Relaxed crystal structures

Cu2CoO4 (C2/m), relaxed in r2SCAN:
{"group": "C2/m", "cell": {"a": 9.357, "b": 2.841, "c": 5.246, "beta": 106.03}, "sites": [["Co", "2a", 0, 0, 0], ["Cu", "4i", 0.7796, 0, 0.2729], ["O", "4i", 0.6136, 0, 0.8984], ["O", "4i", 0.1465, 0, 0.3264]]}

Cu2CoO4 (Fd-3m), relaxed in HSEsol:
{"group": "Fd-3m", "origin": 2, "cell": {"a": 8.16}, "sites": [["Cu", "16c", 0, 0, 0], ["Co", "8b", 0.375, 0.375, 0.375], ["O", "32e", 0.2394, 0.2394, 0.2394]]}

Cu6CrO8 (Fm-3m), relaxed in r2SCAN:
{"group": "Fm-3m", "cell": {"a": 9.001}, "sites": [["Cu", "24d", 0, 0.25, 0.25], ["Cr", "4a", 0, 0, 0], ["O", "32f", 0.1358, 0.1358, 0.1358]]}

Cu6CrO8 (P-1), relaxed in r2SCAN:
{"group": "P-1", "cell": {"a": 5.66, "b": 5.789, "c": 5.945, "alpha": 99.36, "beta": 112.22, "gamma": 112.58}, "sites": [["Cu", "1a", 0, 0, 0], ["Cu", "1b", 0, 0, 0.5], ["Cu", "1c", 0, 0.5, 0], ["Cu", "1d", 0.5, 0, 0], ["Cu", "1g", 0, 0.5, 0.5], ["Cu", "1h", 0.5, 0.5, 0.5], ["Cr", "1e", 0.5, 0.5, 0], ["O", "2i", 0.079, 0.2485, 0.8273], ["O", "2i", 0.0864, 0.2535, 0.3273], ["O", "2i", 0.4138, 0.7424, 0.1702], ["O", "2i", 0.419, 0.6754, 0.74]]}

Cu5Cr2O10 (P-1), relaxed in r2SCAN:
{"group": "P-1", "cell": {"a": 5.302, "b": 5.317, "c": 7.865, "alpha": 90.94, "beta": 98.05, "gamma": 111.22}, "sites": [["Cu", "1a", 0, 0, 0], ["Cu", "2i", 0.232, 0.1307, 0.6541], ["Cu", "2i", 0.4214, 0.7228, 0.9304], ["Cr", "2i", 0.1463, 0.4661, 0.2905], ["O", "2i", 0.0969, 0.2096, 0.4173], ["O", "2i", 0.1425, 0.4687, 0.7595], ["O", "2i", 0.2449, 0.3802, 0.1071], ["O", "2i", 0.3035, 0.0297, 0.8906], ["O", "2i", 0.3925, 0.7357, 0.3838]]}

Cu3SiO4 (I-42m), relaxed in r2SCAN:
{"group": "I-42m", "cell": {"a": 4.44, "c": 8.912}, "sites": [["Cu", "2a", 0, 0, 0], ["Cu", "4d", 0, 0.5, 0.25], ["Si", "2b", 0, 0, 0.5], ["O", "8i", 0.2137, 0.2137, 0.3947]]}

Cu3SiO4 (Cmme), relaxed in r2SCAN:
{"group": "Cmme", "cell": {"a": 9.49, "b": 11.085, "c": 3.813}, "sites": [["Cu", "4c", 0, 0, 0], ["Cu", "8n", 0.1472, 0.25, 0.2626], ["Si", "4b", 0.25, 0, 0.5], ["O", "16o", 0.1445, 0.0851, 0.2686]]}
